Relaxed crystal structures

HfGeTe4 (Cmc21), relaxed in rev-vdW-DF2:
{"group": "Cmc2_1", "cell": {"a": 3.996, "b": 16.028, "c": 11.023}, "sites": [["Hf", "4a", 0, 0.3486, 0.25], ["Ge", "4a", 0, 0.2282, 0.0621], ["Te", "4a", 0, 0.9834, 0.281], ["Te", "4a", 0, 0.8983, 0.0605], ["Te", "4a", 0, 0.7226, 0.3241], ["Te", "4a", 0, 0.3821, 0.5219]]}

WMoTe4 (P-6m2), relaxed in rev-vdW-DF2:
{"group": "P-6m2", "cell": {"a": 3.535, "c": 14.09}, "sites": [["Mo", "1c", "1/3", "2/3", 0], ["W", "1f", "2/3", "1/3", 0.5], ["Te", "2i", "2/3", "1/3", 0.1288], ["Te", "2h", "1/3", "2/3", 0.3707]]}

Te2Se (C2), relaxed in rev-vdW-DF2:
{"group": "C2", "cell": {"a": 7.322, "b": 4.318, "c": 5.72, "beta": 90.71}, "sites": [["Se", "2a", 0, 0.244, 0], ["Te", "4c", 0.1449, 0.8535, 0.3272]]}

Te4IBr (C2/m), relaxed in rev-vdW-DF2:
{"group": "C2/m", "cell": {"a": 13.961, "b": 4.113, "c": 15.053, "beta": 104.96}, "sites": [["Te", "4i", 0.1814, 0, 0.1898], ["Te", "4i", 0.1729, 0, 0.3901], ["Te", "4i", 0.5326, 0, 0.1346], ["Te", "4i", 0.527, 0, 0.3791], ["I", "4i", 0.8591, 0, 0.078], ["Br", "4i", 0.8616, 0, 0.3629]]}

ThGeTe4 (Cmc21), relaxed in rev-vdW-DF2:
{"group": "Cmc2_1", "cell": {"a": 4.258, "b": 16.306, "c": 11.472}, "sites": [["Th", "4a", 0, 0.3479, 0.25], ["Ge", "4a", 0, 0.2238, 0.0356], ["Te", "4a", 0, 0.9918, 0.2705], ["Te", "4a", 0, 0.9049, 0.0567], ["Te", "4a", 0, 0.7111, 0.3171], ["Te", "4a", 0, 0.3852, 0.5213]]}

ReTe2 (P-1), relaxed in rev-vdW-DF2:
{"group": "P-1", "cell": {"a": 7.048, "b": 7.232, "c": 7.309, "alpha": 73.56, "beta": 75.37, "gamma": 60.46}, "sites": [["Re", "2i", 0.1879, 0.7981, 0.0046], ["Re", "2i", 0.2508, 0.1774, -0.0101], ["Te", "2i", 0.8648, 0.8824, 0.3006], ["Te", "2i", 0.3842, 0.8333, 0.2613], ["Te", "2i", 0.8839, 0.3938, 0.2185], ["Te", "2i", 0.3836, 0.3623, 0.1903]]}

ThSnTe4 (Cmc21), relaxed in rev-vdW-DF2:
{"group": "Cmc2_1", "cell": {"a": 4.329, "b": 16.512, "c": 11.814}, "sites": [["Th", "4a", 0, 0.3508, 0.25], ["Sn", "4a", 0, 0.2195, 0.0377], ["Te", "4a", 0, 0.9917, 0.2652], ["Te", "4a", 0, 0.9033, 0.0607], ["Te", "4a", 0, 0.7151, 0.3092], ["Te", "4a", 0, 0.397, 0.5113]]}

BaTe2 (I4/mcm), relaxed in rev-vdW-DF2:
{"group": "I4/mcm", "cell": {"a": 7.171, "c": 8.941}, "sites": [["Ba", "4a", 0, 0, 0.25], ["Te", "8h", 0.1395, 0.6395, 0]]}
